Relaxed crystal structures

Gd2TeSe2 (Immm), relaxed in r2SCAN+rVV10:
{"group": "Immm", "cell": {"a": 4.277, "b": 5.675, "c": 13.46}, "sites": [["Gd", "4i", 0, 0, 0.1651], ["Te", "2b", 0, 0.5, 0.5], ["Se", "4j", 0.5, 0, 0.308]]}

Gd2OSe2 (Pnma), relaxed in r2SCAN+rVV10:
{"group": "Pnma", "cell": {"a": 16.089, "b": 3.946, "c": 7.047}, "sites": [["Gd", "4c", 0.039, 0.25, 0.8014], ["Gd", "4c", 0.1616, 0.25, 0.2409], ["O", "4c", 0.0305, 0.25, 0.128], ["Se", "4c", 0.1801, 0.75, 0.9484], ["Se", "4c", 0.0993, 0.75, 0.4897]]}

Lu2OSe2 (Pnma), relaxed in r2SCAN+rVV10:
{"group": "Pnma", "cell": {"a": 15.759, "b": 3.8, "c": 6.822}, "sites": [["Lu", "4c", 0.0389, 0.25, 0.8029], ["Lu", "4c", 0.1583, 0.25, 0.2396], ["O", "4c", 0.0294, 0.25, 0.1272], ["Se", "4c", 0.184, 0.75, 0.9477], ["Se", "4c", 0.0976, 0.75, 0.489]]}

Bi2TeSe2 (R-3m), relaxed in r2SCAN+rVV10:
{"group": "R-3m", "cell": {"a": 4.235, "c": 29.878}, "sites": [["Bi", "6c", 0, 0, 0.4043], ["Te", "3a", 0, 0, 0], ["Se", "6c", 0, 0, 0.2122]]}

U2OSe2 (Pnma), relaxed in r2SCAN+rVV10:
{"group": "Pnma", "cell": {"a": 16.128, "b": 3.959, "c": 7.264}, "sites": [["U", "4c", 0.0413, 0.25, 0.7916], ["U", "4c", 0.1653, 0.25, 0.2367], ["O", "4c", 0.0305, 0.25, 0.1326], ["Se", "4c", 0.1759, 0.75, 0.9442], ["Se", "4c", 0.1021, 0.75, 0.4929]]}

U2TeSe2 (Pnma), relaxed in r2SCAN+rVV10:
{"group": "Pnma", "cell": {"a": 11.825, "b": 4.116, "c": 11.308}, "sites": [["U", "4c", 0.9895, 0.25, 0.3192], ["U", "4c", 0.3094, 0.25, 0.49], ["Se", "4c", 0.0432, 0.25, 0.8699], ["Se", "4c", 0.8781, 0.25, 0.554], ["Te", "4c", 0.2275, 0.25, 0.2016]]}

U2NSe2 (Pnma), relaxed in r2SCAN+rVV10:
{"group": "Pnma", "cell": {"a": 16.156, "b": 3.946, "c": 7.158}, "sites": [["U", "4c", 0.0407, 0.25, 0.8002], ["U", "4c", 0.1575, 0.25, 0.2345], ["N", "4c", 0.033, 0.25, 0.1288], ["Se", "4c", 0.1817, 0.75, 0.9399], ["Se", "4c", 0.0999, 0.75, 0.4904]]}

U2OSe2 (P212121), relaxed in r2SCAN+rVV10:
{"group": "P2_12_12_1", "cell": {"a": 16.14, "b": 3.903, "c": 7.289}, "sites": [["U", "4a", 0.0416, 0.2698, 0.0405], ["U", "4a", 0.1647, 0.2714, 0.4878], ["O", "4a", 0.0307, 0.2696, 0.3809], ["Se", "4a", 0.1767, 0.7717, 0.1925], ["Se", "4a", 0.1019, 0.7699, 0.7433]]}

U2CSe2 (Pnma), relaxed in r2SCAN+rVV10:
{"group": "Pnma", "cell": {"a": 10.531, "b": 3.721, "c": 10.464}, "sites": [["U", "4c", 1.0025, 0.25, 0.3552], ["U", "4c", 0.2862, 0.25, 0.4888], ["Se", "4c", 0.0359, 0.25, 0.8646], ["C", "4c", 0.8918, 0.25, 0.5493], ["Se", "4c", 0.2373, 0.25, 0.2032]]}

Ta2CSe2 (P3m1), relaxed in r2SCAN+rVV10:
{"group": "P3m1", "cell": {"a": 3.308, "c": 9.069}, "sites": [["C", "1a", 0, 0, 0.5], ["Ta", "1b", "1/3", "2/3", 0.3639], ["Ta", "1c", "2/3", "1/3", 0.6216], ["Se", "1a", 0, 0, 0.1693], ["Se", "1b", "1/3", "2/3", 0.8164]]}
